Relaxed surfaces of Sr2Ga2O5 (Ima2)

Miller indices refer to the conventional cell with roughly a = 15.3 Å, b = 5.6 Å, c = 5.5 Å. A slab's termination, or an adsorbate's site, needn't be the most stable one. Unless it was free, the lattice is the bulk crystal's, which may come from another functional.

A (110) slab (16 Ga, 40 O and 16 Sr atoms), relaxed in r2SCAN+rVV10 with the first 30 atoms held:
72
Lattice="8.6503 0 0 -3.4399 10.3534 0 0 0 25.953" pbc="T T F"
Sr 7.227 2.392 11
Sr 5.507 7.568 11
Ga 4.332 4.116 11.283
O 5.956 4.969 11.342
Ga 2.612 9.292 11.283
O 4.236 10.145 11.342
O 1.041 1.789 11.633
O 0.171 4.374 11.604
O -0.679 6.966 11.633
O -1.549 9.551 11.604
Sr 3.361 1.107 12.482
O 2.958 3.973 12.492
Sr 1.641 6.284 12.482
O 1.238 9.149 12.492
Ga 0.957 3.209 12.976
Ga -0.763 8.386 12.976
Sr 0.29 0.087 13.471
O 7.548 2.624 13.461
Sr -1.43 5.264 13.471
O 5.828 7.8 13.461
O 1.74 2.022 14.32
O 0.89 4.613 14.349
O 0.02 7.198 14.32
O -0.83 9.79 14.349
O 4.55 1.628 14.611
O 2.83 6.804 14.611
Ga 6.361 1.916 14.67
Ga 4.642 7.093 14.67
Sr 3.354 3.979 14.953
Sr 1.634 9.156 14.953
O 3.601 7.361 7.909
O 5.393 1.841 7.955
Sr 7.083 0.056 8.144
Ga 5.35 7.621 8.163
Sr 5.673 4.201 8.343
O -2.071 6.509 8.752
O -2.833 9.162 8.925
O -0.094 1.422 9.179
O -0.874 4.085 9.188
Ga 4.4 1.231 9.326
O 2.642 0.835 9.418
O 0.919 6.341 9.395
Ga 2.724 6.483 9.36
Sr 1.402 3.284 9.528
O 3.546 4.819 9.628
Sr -0.265 8.585 9.607
O 1.806 9.912 9.694
Ga 0.941 0.371 10.289
Ga -0.629 5.509 10.296
O 4.76 2.359 10.795
O 3.112 7.497 10.878
O 7.06 0.24 15.126
O 5.327 5.363 15.101
Ga 2.617 0.833 15.65
Ga 0.918 6.106 15.671
O 4.96 8.122 16.23
O 6.537 2.899 16.344
Sr 0.411 3.044 16.328
Sr -1.151 8.203 16.433
O 0.907 0.584 16.54
Ga 6.229 4.738 16.605
O -0.772 5.465 16.561
Ga 4.599 9.949 16.609
O 1.143 7.551 16.781
O 0.226 10.18 16.758
O 2.111 5.031 17.02
O 3.155 2.479 17.198
Sr 5.24 1.161 17.665
Ga 3.428 4.11 17.789
Sr 3.18 7.366 17.758
O 4.981 4.968 18.032
O 3.443 9.795 17.984

A (010) slab (16 Ga, 40 O and 16 Sr atoms), relaxed in r2SCAN+rVV10 with the first 30 atoms held:
72
Lattice="5.4549 0 0 0 15.4282 0 0 0 26.6608" pbc="T T F"
Ga 0.187 11.571 11.529
O 5.345 2.176 11.65
O 5.345 5.538 11.65
Sr 2.736 1.69 11.838
Sr 2.736 6.025 11.838
Ga 5.439 0 11.927
Ga 5.439 7.714 11.927
Sr 2.736 9.404 12.016
Sr 2.736 13.739 12.016
O 5.345 9.89 12.203
O 5.345 13.252 12.203
Ga 0.187 3.857 12.325
O 2.023 3.857 12.696
O 1.358 0.114 13.315
O 4.085 0.114 13.346
O 1.358 7.601 13.315
O 4.085 7.601 13.346
O 4.751 3.857 13.965
Ga 2.915 3.857 14.336
O 2.618 9.89 14.458
O 2.618 13.252 14.458
Sr 0.009 9.404 14.645
Sr 0.009 13.739 14.645
Ga 2.711 0 14.734
Ga 2.711 7.714 14.734
Sr 0.009 1.69 14.823
Sr 0.009 6.025 14.823
O 2.618 2.176 15.01
O 2.618 5.538 15.01
Ga 2.915 11.571 15.132
O 4.19 0.013 7.947
O 1.334 7.615 7.919
O 4.751 3.806 8.301
Sr 5.415 9.408 8.817
Ga 3.099 3.683 8.902
O 2.617 9.94 8.871
O 2.556 13.28 8.918
Sr 0.024 13.721 8.935
Sr 0.039 1.718 9.099
Sr 0.131 5.86 9.119
Ga 2.506 8.024 9.187
Ga 2.909 15.324 9.207
O 2.536 2.02 9.325
Ga 2.912 11.616 9.545
O 2.374 5.123 9.607
O 4.785 11.561 9.845
O 4.06 7.79 10.184
O 1.364 15.285 10.382
O 1.301 7.912 10.655
O 4.119 15.266 10.653
O 2.041 11.555 11.205
O 4.769 11.555 15.456
O 4.028 7.912 16.006
O 1.391 15.266 16.008
O 4.092 15.285 16.278
O 1.332 7.79 16.477
O 2.058 11.561 16.816
O 5.102 5.123 17.054
Ga 0.184 11.616 17.116
O 5.264 2.02 17.336
Sr 2.859 5.86 17.542
Ga 5.233 8.024 17.474
Ga 0.182 15.324 17.454
Sr 2.767 1.718 17.561
O 5.283 13.28 17.743
Sr 2.751 13.721 17.725
Ga 0.372 3.683 17.759
Sr 2.687 9.408 17.844
O 5.345 9.94 17.79
O 2.024 3.806 18.36
O 1.463 0.013 18.714
O 4.062 7.615 18.741

A (211) slab (12 Ga, 30 O and 12 Sr atoms), relaxed in r2SCAN+rVV10 with the first 18 atoms held:
54
Lattice="7.8285 0 0 -0.1132 8.6496 0 0 0 25.031" pbc="T T F"
O 3.873 7.661 11.189
Ga 1.912 7.77 11.225
Ga 5.826 7.77 11.225
O 1.043 3.426 11.263
O -0.041 7.863 11.292
O 5.807 1.179 11.978
Sr -0.07 5.398 12.166
O 2.288 1.004 12.321
Sr 3.972 5.342 12.277
Ga 1.598 2.62 12.853
O 1.95 6.785 12.915
O 5.865 6.988 13.018
Ga 6.083 2.369 13.347
O 5.807 4.177 13.498
Sr 3.844 8.412 13.695
O 0.052 2.141 13.796
O 2.288 4.003 13.842
Sr 0.058 8.356 13.805
O 7.774 0.744 7.684
O 3.915 0.944 7.734
O 5.428 5.663 7.841
Ga 5.877 1.222 8.019
Ga 1.897 1.266 8.014
O 1.588 2.957 8.546
Sr 7.469 6.929 8.665
Sr 3.759 7.165 8.657
O 5.98 2.75 9.056
Ga 5.373 4.511 9.216
O 5.731 8.567 9.413
O 1.987 0.13 9.497
Ga 2.012 4.187 9.815
O 1.674 5.989 9.838
O 3.809 4.022 10.192
Sr 7.768 1.53 10.303
Sr 3.976 1.563 10.393
O 6.04 5.78 10.485
O 0.064 5.919 14.642
Ga 1.977 5.784 14.661
Ga 5.932 5.922 14.709
O 3.911 6.032 14.697
O 5.138 1.679 14.847
O 5.941 7.669 15.628
O 1.967 8.171 15.648
Sr 4.004 3.686 15.666
Sr 0.188 3.402 16.074
Ga 5.812 0.713 16.345
O 5.936 5.06 16.462
O 1.95 5.411 16.525
Ga 2.642 0.879 16.664
O 2.286 2.552 16.817
Sr 0.076 6.99 16.901
O 7.431 1.103 16.957
Sr 4.012 6.637 17.02
O 4.271 0.392 17.372

A (010) slab (16 Ga, 40 O and 16 Sr atoms), relaxed in r2SCAN+rVV10 with the first 30 atoms held:
72
Lattice="5.4549 0 0 0 15.4282 0 0 0 26.5995" pbc="T T F"
Ga 2.915 3.857 11.498
O 2.618 9.89 11.62
O 2.618 13.252 11.62
Sr 0.009 9.404 11.807
Sr 0.009 13.739 11.807
Ga 2.711 0 11.896
Ga 2.711 7.714 11.896
Sr 0.009 1.69 11.985
Sr 0.009 6.025 11.985
O 2.618 2.176 12.172
O 2.618 5.538 12.172
Ga 2.915 11.571 12.294
O 4.751 11.571 12.665
O 1.358 7.828 13.315
O 4.085 7.828 13.284
O 1.358 15.315 13.315
O 4.085 15.315 13.284
O 2.023 11.571 13.934
Ga 0.187 11.571 14.306
O 5.345 2.176 14.427
O 5.345 5.538 14.427
Sr 2.736 1.69 14.615
Sr 2.736 6.025 14.615
Ga 5.439 0 14.704
Ga 5.439 7.714 14.704
Sr 2.736 9.404 14.793
Sr 2.736 13.739 14.793
O 5.345 9.89 14.98
O 5.345 13.252 14.98
Ga 0.187 3.857 15.101
O 1.384 7.751 7.921
O 1.384 15.391 7.921
O 2.009 11.571 8.338
Sr 2.722 1.712 8.876
O 5.253 2.18 8.863
O 5.253 5.534 8.863
Sr 2.722 6.003 8.876
Ga 0.323 11.571 8.881
Sr 2.713 9.478 9.083
Sr 2.713 13.664 9.083
Ga 0.149 0.216 9.183
Ga 0.149 7.498 9.183
O 5.171 9.968 9.388
O 5.171 13.174 9.388
Ga 0.147 3.857 9.497
O 2.017 3.857 9.82
O 4.083 0.135 10.314
O 4.083 7.579 10.314
O 1.387 0.173 10.615
O 1.387 7.541 10.615
O 4.76 3.857 11.169
O 2.033 3.857 15.43
O 4.115 0.173 15.985
O 4.115 7.541 15.985
O 1.356 0.135 16.286
O 1.356 7.579 16.286
O 4.745 3.857 16.78
Ga 2.875 3.857 17.103
O 2.444 9.968 17.212
O 2.444 13.174 17.212
Ga 2.876 0.216 17.417
Ga 2.876 7.498 17.417
Sr 5.441 9.478 17.516
Sr 5.441 13.664 17.516
Sr 5.45 1.712 17.723
O 2.525 2.18 17.736
O 2.525 5.534 17.736
Sr 5.45 6.003 17.723
Ga 3.051 11.571 17.718
O 4.737 11.571 18.261
O 4.111 7.751 18.678
O 4.111 15.391 18.678

A (110) slab (16 Ga, 40 O and 16 Sr atoms), relaxed in r2SCAN+rVV10 with the first 30 atoms held:
72
Lattice="5.4549 0 0 0 16.4182 0 0 0 25.953" pbc="T T F"
Sr 0.009 7.612 11
Sr 2.736 15.821 11
Ga 2.915 5.409 11.283
O 2.618 7.219 11.342
Ga 0.187 13.618 11.283
O 5.345 15.428 11.342
O 1.358 1.542 11.604
O 4.085 1.552 11.633
O 1.358 9.761 11.633
O 4.085 9.751 11.604
Sr 0.009 3.538 12.482
O 2.618 4.06 12.492
Sr 2.736 11.748 12.482
O 5.345 12.269 12.492
Ga 2.711 1.92 12.976
Ga 5.439 10.129 12.976
Sr 0.009 0.302 13.471
O 5.345 7.99 13.461
Sr 2.736 8.511 13.471
O 2.618 16.199 13.461
O 1.358 2.299 14.349
O 4.085 2.289 14.32
O 1.358 10.498 14.32
O 4.085 10.508 14.349
O 5.345 4.831 14.611
O 2.618 13.04 14.611
Ga 0.187 6.641 14.67
Ga 2.915 14.85 14.67
Sr 2.736 4.438 14.953
Sr 0.009 12.647 14.953
O 4.911 5.571 7.949
Ga 2.765 16.177 8.003
O 2.644 14.3 8.101
Sr 2.846 6.759 8.198
Sr 0.079 14.822 8.332
O 4.169 0.284 9.021
O 1.385 0.358 9.031
O 1.387 8.553 9.116
O 4.059 8.595 9.137
Ga 0.118 4.675 9.311
O 2.572 11.141 9.325
Ga 2.936 12.876 9.38
O 5.388 2.831 9.477
Sr 0.013 10.542 9.496
Sr 2.759 2.641 9.71
O 1.973 4.915 9.688
O 4.787 13.057 9.672
Ga 0 1.155 10.297
Ga 2.706 9.203 10.3
O 4.738 5.25 10.912
O 2.025 13.541 10.866
O 2.011 6.799 15.041
O 4.753 14.927 15.086
Ga 5.434 2.847 15.653
Ga 2.728 10.895 15.656
Sr 0.032 9.409 16.243
O 4.7 7.135 16.265
O 2.059 15.411 16.281
Sr 2.74 1.508 16.457
O 2.66 9.218 16.476
O 5.299 0.909 16.628
Ga 2.845 7.374 16.642
Ga 0.209 15.592 16.573
O 1.332 3.455 16.816
O 4.114 3.497 16.837
O 4.112 11.691 16.922
O 1.442 11.766 16.932
Sr 2.807 13.646 17.621
Sr 0.118 5.291 17.755
O 5.371 14.168 17.852
O 2.183 6.478 18.004
Ga 0.038 12.291 17.95

A (100) slab (16 Ga, 40 O and 16 Sr atoms), relaxed in r2SCAN+rVV10:
72
Lattice="7.8285 0 0 0.2265 7.8252 0 0 0 30.8282" pbc="T T F"
O 7.396 1.951 7.404
Ga 5.748 1.6 7.607
O 4.094 1.208 7.727
O 3.48 5.272 7.872
O 0.199 6.022 8.104
Ga 1.898 5.802 8.262
Sr 7.452 3.856 9.213
Sr 0.19 0.396 9.346
Sr 3.789 3.329 9.28
Sr 4.451 7.117 9.353
O 5.941 1.981 9.702
O 1.451 2.28 9.975
O 2.194 6.491 10.087
O 5.459 5.08 10.179
O 3.774 1.003 11.34
O 6.743 7.592 11.276
Ga 5.595 1.42 11.422
O 0.169 4.831 11.478
Ga 2.283 2.143 11.573
O 2.985 3.892 11.572
Ga 1.921 5.415 11.578
Ga 6.384 5.766 11.565
O 5.98 2.113 13.046
O 1.629 1.75 13.231
O 5.833 5.718 13.321
O 2.151 6.109 13.264
Sr 7.925 7.792 13.647
Sr 7.751 3.769 13.706
Sr 4.116 3.916 13.702
Sr 4.043 7.711 13.662
Ga 1.912 1.886 15.206
O 2.004 3.835 15.233
O 3.872 1.881 15.265
Ga 2.048 5.833 15.313
O 7.918 5.812 15.311
O 6.018 7.803 15.307
O 7.787 1.881 15.513
O 5.918 3.835 15.545
O 4.004 5.812 15.467
Ga 5.963 5.833 15.464
O 2.104 7.803 15.471
Ga 5.827 1.886 15.572
Sr 3.837 3.769 17.071
Sr 0.202 3.916 17.076
Sr 7.957 7.711 17.116
Sr 4.011 7.792 17.131
O 5.544 1.75 17.547
O 1.919 5.718 17.456
O 6.065 6.109 17.514
O 2.066 2.113 17.731
Ga 6.197 2.143 19.205
O 6.899 3.892 19.206
Ga 5.836 5.415 19.2
Ga 2.47 5.766 19.212
O 4.084 4.831 19.3
O 7.688 1.003 19.437
Ga 1.681 1.42 19.355
O 2.829 7.592 19.501
O 1.544 5.08 20.599
O 6.108 6.491 20.691
O 5.365 2.28 20.803
O 2.027 1.981 21.076
Sr 4.104 0.396 21.431
Sr 0.537 7.117 21.424
Sr 7.703 3.329 21.498
Sr 3.538 3.856 21.564
Ga 5.812 5.802 22.515
O 4.113 6.022 22.674
O 7.394 5.272 22.905
O 0.18 1.208 23.051
Ga 1.834 1.6 23.171
O 3.482 1.951 23.373

A (110) slab (24 Ga, 60 O and 24 Sr atoms), relaxed in r2SCAN+rVV10 with the first 46 atoms held:
108
Lattice="8.6503 0 0 -3.4399 10.3534 0 0 0 31.2295" pbc="T T F"
Sr 3.361 1.107 12.482
O 2.958 3.973 12.492
Sr 1.641 6.284 12.482
O 1.238 9.149 12.492
Ga 0.957 3.209 12.976
Ga -0.763 8.386 12.976
Sr 0.29 0.087 13.471
O 7.548 2.624 13.461
Sr -1.43 5.264 13.471
O 5.828 7.8 13.461
O 1.74 2.022 14.32
O 0.89 4.613 14.349
O 0.02 7.198 14.32
O -0.83 9.79 14.349
O 4.55 1.628 14.611
O 2.83 6.804 14.611
Ga 6.361 1.916 14.67
Ga 4.642 7.093 14.67
O 7.061 0.214 15.019
Sr 3.354 3.979 14.953
O 5.341 5.391 15.019
Sr 1.634 9.156 14.953
Ga 2.729 0.924 15.615
Ga 1.009 6.1 15.615
O 6.613 2.939 16.211
O 4.893 8.116 16.211
Sr 0.399 2.997 16.276
Sr -1.321 8.174 16.276
O 0.848 0.398 16.618
Ga 6.154 4.721 16.56
O -0.872 5.574 16.618
Ga 4.434 9.898 16.56
O 2.864 2.395 16.909
O 1.994 4.98 16.881
O 1.144 7.572 16.909
O 0.274 10.157 16.881
Sr 5.183 1.713 17.759
O 4.78 4.578 17.768
Sr 3.463 6.889 17.759
O 3.06 9.755 17.768
Ga 2.78 3.815 18.253
Ga 1.06 8.991 18.253
Sr 2.112 0.692 18.747
O 0.72 3.229 18.738
Sr 0.392 5.869 18.747
O -1 8.406 18.738
O 5.321 1.78 7.884
O 3.525 7.372 7.875
Sr 7.025 0.017 8.113
Sr 5.636 4.134 8.328
Ga 5.255 7.568 8.272
O -2.133 6.448 8.74
O -2.928 9.118 9.007
Ga 4.329 1.198 9.274
O -0.196 1.369 9.252
O -0.945 4.032 9.276
O 0.844 6.316 9.292
Ga 2.644 6.459 9.283
O 2.563 0.807 9.384
Sr 1.346 3.207 9.525
O 3.451 4.783 9.52
Sr -0.384 8.549 9.526
O 1.732 9.871 9.644
Ga 0.878 0.321 10.32
Ga -0.606 5.495 10.285
O 4.697 2.376 10.698
O 3.051 7.44 10.815
Sr 7.169 2.378 11.071
Ga 4.199 4.136 11.18
Sr 5.446 7.49 11.202
Ga 2.552 9.231 11.202
O 5.761 4.998 11.457
O -0.732 6.962 11.528
O 4.136 10.072 11.468
O 0.24 4.4 11.65
O -1.601 9.489 11.565
O 1.055 1.788 11.677
O 4.387 0.033 19.561
O 1.815 7.784 19.566
O 6.483 2.411 19.749
O 3.613 2.68 19.676
O 2.763 5.206 19.7
O 4.803 7.396 19.774
Ga -0.395 2.575 20.035
Sr 5.263 4.615 20.023
Ga -2.08 7.709 20.035
Sr 3.52 9.735 20.156
O 0.258 0.865 20.47
O -1.404 5.973 20.454
Ga 4.456 1.44 20.906
Ga 2.773 6.701 20.952
O -1.809 8.734 21.587
O -0.171 3.502 21.704
Sr 2.375 3.67 21.704
Sr 0.737 8.827 21.704
Ga 1.252 0.214 21.941
O 5.591 0.451 21.922
O 2.798 1.161 21.862
Ga -0.494 5.343 21.946
O 1.144 6.098 21.93
O 3.051 8.182 21.993
O 4.044 5.688 22.269
O 5.015 3.072 22.443
Sr 7.112 1.762 22.962
Ga 5.364 4.715 22.952
Sr 5.035 7.979 23.083
O 0.108 0.057 23.327
O -1.748 5.527 23.358
